Relaxed structures from a DFT study of pyridine adsorbed on bare α-MoO3(010)

They can include metastable forms and reference structures, such as a clean host or a free molecule. Learned potentials proposed many of the starting structures, and made any amorphous part.

A slab (C5H5Mo18NO54), relaxed in r2SCAN+rVV10 with the first 27 atoms held:
83
Lattice="11.0355 0 0 0 11.7096 0 0 0 27" pbc="T T F"
O 2.753 3.767 5
O 6.432 3.767 5
O 10.111 3.767 5
O 2.753 7.671 5
O 6.432 7.671 5
O 10.111 7.671 5
O 2.753 11.574 5
O 6.432 11.574 5
O 10.111 11.574 5
Mo 2.754 3.602 6.657
Mo 6.432 3.602 6.657
Mo 10.111 3.602 6.657
Mo 2.754 7.505 6.657
Mo 6.432 7.505 6.657
Mo 10.111 7.505 6.657
Mo 2.754 11.409 6.657
Mo 6.432 11.409 6.657
Mo 10.111 11.409 6.657
O 2.754 1.868 6.876
O 6.432 1.868 6.876
O 10.111 1.868 6.876
O 2.754 5.771 6.876
O 6.432 5.771 6.876
O 10.111 5.771 6.876
O 2.754 9.674 6.876
O 6.432 9.674 6.876
O 10.111 9.674 6.876
O 0.913 0.001 7.201
O 8.274 0 7.2
O 0.913 3.893 7.196
O 4.593 3.901 7.193
O 8.274 3.894 7.196
O 0.915 7.805 7.189
O 4.593 7.803 7.194
O 8.271 7.804 7.19
O 4.593 11.707 7.188
O 10.111 0.001 9.047
O 2.756 3.899 9.023
O 6.43 3.898 9.023
O 2.757 7.798 9.026
O 6.43 7.799 9.027
O 10.11 7.798 9.022
O 2.757 11.704 9.015
O 6.429 11.704 9.017
O 10.111 3.892 9.065
O 4.593 2.026 9.334
O 0.911 5.933 9.302
O 4.594 5.93 9.347
O 8.274 5.931 9.313
O 0.914 9.824 9.318
O 4.593 9.833 9.34
O 8.272 9.826 9.324
O 0.928 2.028 9.409
O 8.26 2.028 9.396
Mo 0.919 0.286 9.571
Mo 4.593 0.292 9.557
Mo 8.268 0.287 9.572
Mo 0.919 4.205 9.576
Mo 4.593 4.195 9.561
Mo 8.268 4.201 9.578
Mo 0.914 8.093 9.554
Mo 4.593 8.098 9.564
Mo 8.272 8.094 9.556
O 0.972 0.047 11.218
O 4.592 0.132 11.217
O 8.217 0.063 11.221
O 4.593 4.019 11.22
O 0.982 4.118 11.237
O 8.208 4.098 11.238
O 0.913 7.932 11.214
O 4.593 7.937 11.223
O 8.273 7.932 11.216
N 10.166 2.119 12.7
H 1.188 2.119 12.782
H 8.113 2.11 12.857
C 9.041 2.047 13.415
C 0.282 2.052 13.373
C 0.361 1.907 14.752
C 9.014 1.902 14.796
H 1.329 1.857 15.236
H 8.066 1.848 15.316
C 10.219 1.829 15.479
H 10.239 1.715 16.556

A slab (C5H5Mo18NO54), relaxed in r2SCAN+rVV10 with the first 27 atoms held:
83
Lattice="11.0355 0 0 0 11.7096 0 0 0 27" pbc="T T F"
O 2.753 3.767 5
O 6.432 3.767 5
O 10.111 3.767 5
O 2.753 7.671 5
O 6.432 7.671 5
O 10.111 7.671 5
O 2.753 11.574 5
O 6.432 11.574 5
O 10.111 11.574 5
Mo 2.754 3.602 6.657
Mo 6.432 3.602 6.657
Mo 10.111 3.602 6.657
Mo 2.754 7.505 6.657
Mo 6.432 7.505 6.657
Mo 10.111 7.505 6.657
Mo 2.754 11.409 6.657
Mo 6.432 11.409 6.657
Mo 10.111 11.409 6.657
O 2.754 1.868 6.876
O 6.432 1.868 6.876
O 10.111 1.868 6.876
O 2.754 5.771 6.876
O 6.432 5.771 6.876
O 10.111 5.771 6.876
O 2.754 9.674 6.876
O 6.432 9.674 6.876
O 10.111 9.674 6.876
O 0.912 3.903 7.2
O 4.593 3.9 7.188
O 8.274 3.903 7.2
O 0.913 7.797 7.196
O 4.593 7.804 7.193
O 8.273 7.797 7.196
O 0.915 11.708 7.189
O 4.593 11.707 7.193
O 8.271 11.708 7.189
O 2.757 3.898 9.016
O 6.429 3.898 9.015
O 10.111 3.905 9.048
O 2.756 7.802 9.023
O 6.43 7.802 9.023
O 2.756 11.702 9.027
O 6.429 11.702 9.026
O 10.111 11.701 9.022
O 10.111 7.795 9.064
O 0.914 2.02 9.323
O 4.593 2.027 9.34
O 8.272 2.019 9.321
O 4.593 5.93 9.334
O 0.911 9.835 9.309
O 4.593 9.834 9.347
O 8.275 9.836 9.306
O 0.927 5.932 9.4
O 8.259 5.932 9.403
Mo 0.914 0.288 9.556
Mo 4.593 0.292 9.564
Mo 8.272 0.287 9.555
Mo 0.918 4.191 9.572
Mo 4.593 4.196 9.557
Mo 8.268 4.19 9.572
Mo 0.918 8.106 9.577
Mo 4.593 8.098 9.56
Mo 8.268 8.107 9.576
O 0.913 0.126 11.215
O 4.593 0.131 11.223
O 8.273 0.126 11.214
O 0.972 3.962 11.221
O 4.594 4.035 11.217
O 8.213 3.958 11.22
O 4.593 7.923 11.219
O 0.978 8.008 11.237
O 8.207 8.013 11.237
N 10.094 6.007 12.704
H 1.113 6.004 12.834
H 8.038 6.008 12.813
C 0.193 5.967 13.406
C 8.952 5.969 13.394
C 0.239 5.884 14.791
C 8.891 5.886 14.779
H 1.194 5.854 15.301
H 7.931 5.858 15.278
C 10.079 5.842 15.494
H 10.073 5.777 16.575

A slab (C5H5Mo18NO54), relaxed in r2SCAN+rVV10 with the first 27 atoms held:
83
Lattice="11.0355 0 0 0 11.7096 0 0 0 27" pbc="T T F"
O 2.753 3.767 5
O 6.432 3.767 5
O 10.111 3.767 5
O 2.753 7.671 5
O 6.432 7.671 5
O 10.111 7.671 5
O 2.753 11.574 5
O 6.432 11.574 5
O 10.111 11.574 5
Mo 2.754 3.602 6.657
Mo 6.432 3.602 6.657
Mo 10.111 3.602 6.657
Mo 2.754 7.505 6.657
Mo 6.432 7.505 6.657
Mo 10.111 7.505 6.657
Mo 2.754 11.409 6.657
Mo 6.432 11.409 6.657
Mo 10.111 11.409 6.657
O 2.754 1.868 6.876
O 6.432 1.868 6.876
O 10.111 1.868 6.876
O 2.754 5.771 6.876
O 6.432 5.771 6.876
O 10.111 5.771 6.876
O 2.754 9.674 6.876
O 6.432 9.674 6.876
O 10.111 9.674 6.876
O 0.914 -0.001 7.194
O 0.915 3.897 7.193
O 4.593 3.899 7.196
O 8.271 3.899 7.197
O 0.914 7.803 7.191
O 4.593 7.802 7.194
O 8.271 7.802 7.195
O 4.593 11.707 7.193
O 8.271 11.706 7.192
O 2.753 3.897 9.032
O 6.432 3.896 9.037
O 10.112 3.897 9.032
O 2.756 7.799 9.027
O 6.432 7.8 9.031
O 10.109 7.799 9.031
O 2.757 11.706 9.023
O 6.431 11.704 9.031
O 10.107 11.705 9.026
O 4.593 2.026 9.344
O 8.271 2.026 9.341
O 0.915 5.931 9.32
O 4.594 5.927 9.348
O 8.271 5.925 9.348
O 0.915 9.829 9.328
O 4.593 9.833 9.345
O 8.271 9.833 9.347
O 0.915 2.031 9.368
Mo 0.914 0.289 9.559
Mo 4.591 0.291 9.568
Mo 8.271 0.29 9.568
Mo 0.915 4.199 9.567
Mo 4.592 4.192 9.569
Mo 8.273 4.19 9.569
Mo 0.915 8.097 9.561
Mo 4.593 8.098 9.566
Mo 8.271 8.098 9.568
O 0.916 0.092 11.209
O 4.587 0.13 11.227
O 8.262 0.133 11.227
O 4.583 4.026 11.229
O 8.282 4.023 11.228
O 0.918 4.072 11.229
O 0.922 7.933 11.218
O 4.59 7.933 11.224
O 8.268 7.931 11.225
H 10.509 2.883 13.321
H 1.968 2.934 13.516
C 0.033 1.992 13.578
H 9.325 0.738 13.735
C 1.417 2.017 13.69
C 10.407 0.791 13.81
C 2.076 0.844 14.027
H 3.154 0.812 14.124
N 11.028 11.365 14.132
C 1.321 11.404 14.234
H 1.807 10.468 14.494

A slab (C5H5Mo18NO54), relaxed in r2SCAN+rVV10 with the first 27 atoms held:
83
Lattice="11.0355 0 0 0 11.7096 0 0 0 27" pbc="T T F"
O 2.753 3.767 5
O 6.432 3.767 5
O 10.111 3.767 5
O 2.753 7.671 5
O 6.432 7.671 5
O 10.111 7.671 5
O 2.753 11.574 5
O 6.432 11.574 5
O 10.111 11.574 5
Mo 2.754 3.602 6.657
Mo 6.432 3.602 6.657
Mo 10.111 3.602 6.657
Mo 2.754 7.505 6.657
Mo 6.432 7.505 6.657
Mo 10.111 7.505 6.657
Mo 2.754 11.409 6.657
Mo 6.432 11.409 6.657
Mo 10.111 11.409 6.657
O 2.754 1.868 6.876
O 6.432 1.868 6.876
O 10.111 1.868 6.876
O 2.754 5.771 6.876
O 6.432 5.771 6.876
O 10.111 5.771 6.876
O 2.754 9.674 6.876
O 6.432 9.674 6.876
O 10.111 9.674 6.876
O 0.914 3.898 7.193
O 4.594 3.9 7.195
O 8.272 3.898 7.198
O 0.915 7.803 7.193
O 4.593 7.802 7.195
O 8.271 7.801 7.194
O 0.914 11.707 7.193
O 4.593 11.707 7.192
O 8.271 11.707 7.195
O 2.756 3.898 9.026
O 6.435 3.897 9.038
O 10.113 3.897 9.036
O 2.755 7.801 9.03
O 6.432 7.799 9.03
O 10.109 7.799 9.028
O 2.755 11.705 9.028
O 6.429 11.704 9.023
O 10.107 11.706 9.03
O 4.593 2.026 9.341
O 0.914 5.93 9.323
O 4.594 5.927 9.346
O 0.914 9.832 9.342
O 4.594 9.833 9.345
O 8.27 9.831 9.334
O 0.914 2.032 9.352
O 8.27 2.023 9.353
O 8.272 5.925 9.353
Mo 0.913 0.293 9.564
Mo 4.591 0.291 9.566
Mo 8.268 0.286 9.564
Mo 0.919 4.198 9.564
Mo 4.595 4.192 9.568
Mo 8.275 4.19 9.572
Mo 0.914 8.098 9.564
Mo 4.593 8.097 9.567
Mo 8.272 8.097 9.565
O 0.913 0.121 11.218
O 4.594 0.132 11.226
O 8.242 0.108 11.222
O 4.586 4.026 11.226
O 8.284 4.023 11.232
O 0.937 4.062 11.226
O 0.911 7.926 11.22
O 4.595 7.933 11.225
O 8.273 7.941 11.224
H 10.646 3.298 13.406
H 8.929 1.477 13.465
C 10.927 2.276 13.631
C 9.973 1.269 13.664
C 1.214 1.946 13.895
H 1.994 2.698 13.876
H 9.663 10.872 13.992
C 10.385 11.684 13.963
C 1.52 0.624 14.193
N 0.613 11.357 14.231
H 2.544 0.333 14.411
